Relaxed structures from a DFT study of B at the Σ11 (113)[1-10] symmetric tilt grain boundary in fcc Rh

They can include metastable forms and reference structures, such as a clean host or a free molecule. Learned potentials proposed many of the starting structures, and made any amorphous part.

A bicrystal and its third vector (BRh168), relaxed in r2SCAN:
169
Lattice="9.4061 4.4566 0 0 8.9132 0 0 0 27.7882" pbc="T T T"
Rh 1.341 3.244 0
Rh 4.03 3.244 0
Rh 6.717 3.243 0
Rh 2.685 7.7 0
Rh 5.373 7.701 0
Rh 8.06 7.7 0
Rh 9.404 12.157 0
Rh 1.342 5.675 1.267
Rh 4.029 5.675 1.267
Rh 6.716 5.675 1.268
Rh 9.404 5.675 1.268
Rh 2.685 10.131 1.267
Rh 5.373 10.131 1.268
Rh 8.061 10.131 1.268
Rh 2.686 3.658 2.325
Rh 5.372 3.657 2.326
Rh 1.342 8.114 2.326
Rh 4.029 8.114 2.326
Rh 6.717 8.113 2.325
Rh 9.405 8.114 2.326
Rh 8.06 12.57 2.325
Rh 1.341 1.635 3.507
Rh 2.686 6.091 3.508
Rh 5.373 6.091 3.508
Rh 8.06 6.091 3.507
Rh 4.03 10.548 3.507
Rh 6.717 10.548 3.507
Rh 9.405 10.548 3.508
Rh 1.342 4.057 4.646
Rh 4.029 4.057 4.646
Rh 6.717 4.057 4.643
Rh 2.686 8.514 4.645
Rh 5.373 8.513 4.643
Rh 8.061 8.514 4.643
Rh 9.405 12.97 4.643
Rh 2.686 2.032 5.789
Rh 1.343 6.49 5.792
Rh 4.029 6.49 5.792
Rh 6.715 6.489 5.791
Rh 9.404 6.49 5.79
Rh 5.373 10.946 5.79
Rh 8.062 10.946 5.791
Rh -0.001 4.465 6.937
Rh 2.686 4.465 6.937
Rh 5.372 4.465 6.937
Rh 8.061 4.464 6.935
Rh 1.342 8.921 6.936
Rh 4.03 8.921 6.936
Rh 6.716 8.921 6.935
Rh 1.341 2.438 8.079
Rh 4.031 2.437 8.079
Rh 0 6.897 8.084
Rh 2.686 6.895 8.085
Rh 5.371 6.897 8.084
Rh 8.056 6.895 8.073
Rh 6.722 11.352 8.073
Rh 1.342 4.871 9.234
Rh 4.029 4.871 9.234
Rh 6.72 4.873 9.227
Rh 9.403 4.87 9.228
Rh 2.686 9.323 9.226
Rh 5.375 9.327 9.228
Rh 8.058 9.33 9.227
Rh 2.686 2.828 10.347
Rh 5.382 2.842 10.348
Rh 9.396 7.298 10.348
Rh 1.342 7.29 10.375
Rh 4.03 7.29 10.375
Rh 6.718 7.298 10.369
Rh 8.06 11.755 10.369
Rh 1.339 0.807 11.54
Rh 2.686 5.277 11.537
Rh 5.392 5.278 11.537
Rh 4.033 9.721 11.54
Rh 9.386 9.734 11.537
Rh 8.061 5.281 11.553
Rh 6.717 9.737 11.553
Rh 1.305 3.208 12.599
Rh 4.068 3.208 12.599
Rh 6.72 3.26 12.618
Rh 2.686 7.731 12.615
Rh 5.38 7.722 12.613
Rh 8.059 7.717 12.618
Rh 9.398 12.178 12.613
B 2.686 4.176 13.894
Rh 1.297 5.736 13.893
Rh 4.075 5.736 13.893
Rh 6.718 5.686 13.892
Rh 9.394 5.674 13.892
Rh 2.686 10.112 13.893
Rh 5.384 10.13 13.893
Rh 8.06 10.143 13.893
Rh 1.304 3.208 15.189
Rh 4.067 3.208 15.189
Rh 6.719 3.26 15.17
Rh 2.686 7.731 15.173
Rh 5.38 7.722 15.175
Rh 8.058 7.716 15.17
Rh 9.398 12.178 15.175
Rh 1.339 0.809 16.246
Rh 2.686 5.278 16.25
Rh 5.392 5.279 16.25
Rh 8.061 5.282 16.234
Rh 4.033 9.722 16.246
Rh 6.717 9.738 16.234
Rh 9.386 9.736 16.25
Rh 2.686 2.828 17.44
Rh 5.382 2.842 17.438
Rh 1.342 7.29 17.412
Rh 4.03 7.291 17.411
Rh 6.718 7.298 17.418
Rh 9.396 7.298 17.438
Rh 8.06 11.755 17.418
Rh 1.342 4.869 18.554
Rh 4.029 4.869 18.554
Rh 6.72 4.872 18.561
Rh 9.403 4.869 18.56
Rh 2.686 9.322 18.562
Rh 5.374 9.326 18.56
Rh 8.058 9.328 18.561
Rh 1.34 2.438 19.708
Rh 4.031 2.438 19.708
Rh 0 6.898 19.703
Rh 2.686 6.896 19.702
Rh 5.371 6.898 19.703
Rh 8.056 6.896 19.714
Rh 6.722 11.352 19.714
Rh -0.001 4.465 20.85
Rh 2.686 4.465 20.85
Rh 5.372 4.465 20.85
Rh 8.061 4.464 20.853
Rh 1.342 8.921 20.851
Rh 4.03 8.921 20.851
Rh 6.716 8.921 20.852
Rh 2.686 2.032 21.999
Rh 1.342 6.49 21.996
Rh 4.029 6.489 21.996
Rh 6.715 6.489 21.997
Rh 9.404 6.489 21.998
Rh 5.373 10.945 21.998
Rh 8.062 10.945 21.997
Rh 1.342 4.059 23.142
Rh 4.029 4.058 23.142
Rh 6.717 4.058 23.144
Rh 2.686 8.515 23.142
Rh 5.373 8.515 23.144
Rh 8.06 8.515 23.144
Rh 9.404 12.971 23.144
Rh 1.341 1.635 24.282
Rh 2.685 6.091 24.28
Rh 5.372 6.091 24.281
Rh 8.06 6.091 24.282
Rh 4.03 10.548 24.282
Rh 6.717 10.548 24.282
Rh 9.404 10.547 24.281
Rh 2.685 3.657 25.463
Rh 5.372 3.656 25.463
Rh 1.342 8.113 25.463
Rh 4.029 8.113 25.463
Rh 6.717 8.112 25.464
Rh 9.405 8.113 25.463
Rh 8.06 12.569 25.464
Rh 1.342 5.675 26.521
Rh 4.029 5.675 26.521
Rh 6.716 5.675 26.52
Rh 9.404 5.675 26.521
Rh 2.685 10.131 26.521
Rh 5.373 10.131 26.521
Rh 8.061 10.131 26.52

A bicrystal and its third vector (BRh72), relaxed in r2SCAN:
73
Lattice="4.0312 4.4566 0 -4.0312 4.4566 0 0 0.0001 27.8547" pbc="T T T"
Rh -1.344 3.237 0.001
Rh 1.344 3.237 0.001
Rh 0 7.693 0.001
Rh 0 1.211 1.268
Rh -1.343 5.667 1.268
Rh 1.344 5.667 1.268
Rh -2.687 3.65 2.328
Rh 0 3.65 2.327
Rh 2.688 3.649 2.327
Rh -1.343 1.627 3.509
Rh 1.343 1.626 3.509
Rh 0.001 6.083 3.509
Rh -1.343 4.051 4.646
Rh 1.344 4.05 4.646
Rh 0.001 8.507 4.646
Rh 0.003 2.026 5.794
Rh -1.343 6.483 5.793
Rh 1.342 6.482 5.794
Rh -2.688 4.459 6.94
Rh 0.002 4.459 6.94
Rh 2.688 4.458 6.939
Rh -1.343 2.432 8.069
Rh 1.343 2.433 8.086
Rh 0.002 6.89 8.086
Rh -0.003 0.406 9.238
Rh -1.343 4.864 9.227
Rh 1.348 4.863 9.238
Rh -0.007 2.832 10.361
Rh -1.343 7.287 10.358
Rh 1.351 7.289 10.361
Rh -2.676 5.267 11.538
Rh -0.011 5.268 11.538
Rh 2.688 5.288 11.549
Rh 1.312 3.219 12.617
Rh -1.343 3.276 12.637
Rh 0.033 7.675 12.617
Rh 0.043 1.262 13.928
B 2.688 4.161 13.928
Rh -1.343 5.652 13.929
Rh 1.302 5.719 13.928
Rh 1.311 3.219 15.24
Rh -1.344 3.276 15.22
Rh 0.033 7.675 15.24
Rh -2.676 5.268 16.319
Rh -0.011 5.268 16.319
Rh 2.688 5.288 16.309
Rh -0.007 2.832 17.496
Rh -1.344 7.287 17.499
Rh 1.351 7.289 17.496
Rh -0.004 0.406 18.619
Rh -1.344 4.864 18.63
Rh 1.348 4.863 18.619
Rh -1.344 2.432 19.788
Rh 1.343 2.433 19.771
Rh 0.001 6.89 19.771
Rh -2.689 4.459 20.917
Rh 0.001 4.459 20.917
Rh 2.688 4.458 20.918
Rh 0.002 2.026 22.063
Rh -1.344 6.483 22.064
Rh 1.342 6.482 22.063
Rh -1.344 4.051 23.211
Rh 1.343 4.05 23.211
Rh 0 8.507 23.211
Rh -1.344 1.627 24.348
Rh 1.343 1.626 24.348
Rh 0.001 6.083 24.348
Rh -2.687 3.65 25.529
Rh 0 3.65 25.529
Rh 2.688 3.649 25.53
Rh 0 1.211 26.589
Rh -1.344 5.667 26.59
Rh 1.344 5.667 26.589

A bicrystal and its third vector (BRh24), relaxed in r2SCAN:
25
Lattice="2.6874 0 0 1.3437 4.4566 0.0001 -0.0001 0.0005 28.1065" pbc="T T T"
Rh 1.342 3.238 0
Rh 2.685 1.216 1.267
Rh 2.685 3.656 2.326
Rh 1.341 1.633 3.508
Rh 1.341 4.057 4.643
Rh 2.685 2.033 5.792
Rh 1.341 0.01 6.94
Rh 1.342 2.438 8.071
Rh 2.685 0.407 9.239
Rh 2.685 2.837 10.344
Rh 1.342 0.844 11.518
Rh 1.342 3.232 12.662
Rh 2.685 1.241 14.054
B 2.685 4.092 14.054
Rh 1.342 3.232 15.445
Rh 1.342 0.844 16.589
Rh 2.685 2.838 17.764
Rh 2.685 0.408 18.869
Rh 1.342 2.439 20.037
Rh 1.342 0.011 21.168
Rh 2.685 2.033 22.315
Rh 1.342 4.057 23.465
Rh 1.342 1.633 24.599
Rh 2.686 3.656 25.781
Rh 2.686 1.216 26.841
